Relaxed surfaces of CoAsO4 (P3121)

Miller indices refer to the conventional cell with roughly a = 5.0 Å, c = 11.3 Å. A slab's termination, or an adsorbate's site, needn't be the most stable one. Unless it was free, the lattice is the bulk crystal's, which may come from another functional.

A (01-12) slab (18 As, 18 Co and 72 O atoms), relaxed in r2SCAN+U with the first 32 atoms held:
108
Lattice="10.2646 0 0 0 14.4126 0 0 0 25.1833" pbc="T T F"
O 1.255 0.97 6.49
O 6.378 0.974 6.489
O 0.483 7.33 6.67
O 5.616 7.328 6.671
O 3.078 2.998 7.226
O 8.21 2.995 7.226
O 0.703 10.233 7.359
O 5.833 10.233 7.36
As 7.289 1.622 7.65
As 2.16 1.623 7.651
O 2.821 5.875 7.708
O 7.954 5.873 7.708
O 0.37 4.754 7.84
O 5.502 4.753 7.841
As 1.179 6.227 7.805
As 6.313 6.225 7.806
O 2.972 11.759 7.858
O 8.102 11.757 7.855
Co 5.114 8.62 7.985
Co 10.246 8.622 7.985
Co 3.944 13.299 7.961
Co 9.076 13.296 7.959
O 0.574 12.918 8.053
O 5.705 12.918 8.053
O 3.438 0.515 8.196
O 8.565 0.51 8.191
Co 3.743 4.309 8.297
Co 8.876 4.306 8.296
As 1.367 11.442 8.301
As 6.498 11.442 8.301
O 0.915 7.348 9.069
O 6.048 7.347 9.069
O 1.357 2.034 9.104
O 6.501 2.035 9.11
O 3.835 9.064 9.278
O 9.12 9.212 9.371
O 1.301 10.939 9.92
O 6.377 10.921 9.875
O 3.715 3.834 10.065
O 8.838 3.942 10.089
O 8.574 12.99 10.63
O 5.719 5.399 10.827
O 3.498 12.913 10.807
Co 1.511 1.55 10.868
Co 6.665 1.535 10.867
O 0.624 5.475 10.919
As 3.909 8.582 10.901
O 0.562 14.373 10.947
As 9.236 8.663 10.961
O 5.689 14.361 11.014
O 8.32 7.242 11.064
O 3.067 7.171 11.178
Co 2.461 11.494 11.224
O 3.307 1.239 11.275
O 8.452 1.292 11.297
Co 7.544 11.493 11.292
As 4.744 4.133 11.371
As 9.892 4.186 11.383
Co 6.559 6.915 11.365
As 9.249 14.23 11.532
O 0.482 8.439 11.636
O 5.434 8.418 11.589
As 4.145 14.254 11.662
O 0.608 2.894 11.785
O 5.737 2.856 11.808
Co 1.387 6.765 11.949
O 3.344 9.897 11.899
O 8.571 9.883 11.991
O 1.417 12.025 12.648
O 3.739 4.498 12.667
O 8.929 4.565 12.711
O 6.479 12.065 12.785
O 9.251 13.864 13.206
O 6.556 6.473 13.262
O 4.077 13.905 13.32
O 1.387 1.043 13.448
O 6.488 0.99 13.531
O 1.408 6.449 13.7
Co 4.117 9.538 13.798
Co 9.216 9.605 13.856
O 8.79 7.879 14.084
O 3.553 7.93 14.197
As 1.605 11.418 14.23
As 6.68 11.398 14.305
O 5.802 9.94 14.372
O 0.64 10.034 14.355
Co 0.328 14.163 14.42
Co 9.026 3.971 14.495
Co 3.88 4.144 14.497
As 7.559 6.798 14.548
Co 5.467 14.103 14.532
O 0.552 3.631 14.628
O 5.66 3.629 14.64
O 3.172 10.977 14.603
O 8.251 10.962 14.719
As 6.438 2.14 14.81
As 1.393 2.155 14.764
As 2.385 6.942 15.044
O 2.968 2.611 15.122
O 8.04 2.577 15.161
O 1.078 12.677 15.217
O 8.3 5.495 15.304
O 6.125 12.6 15.366
O 3.309 5.564 15.463
O 0.542 1.096 15.789
O 6.64 7.461 15.847
O 5.629 1.084 15.868
O 1.607 7.667 16.246
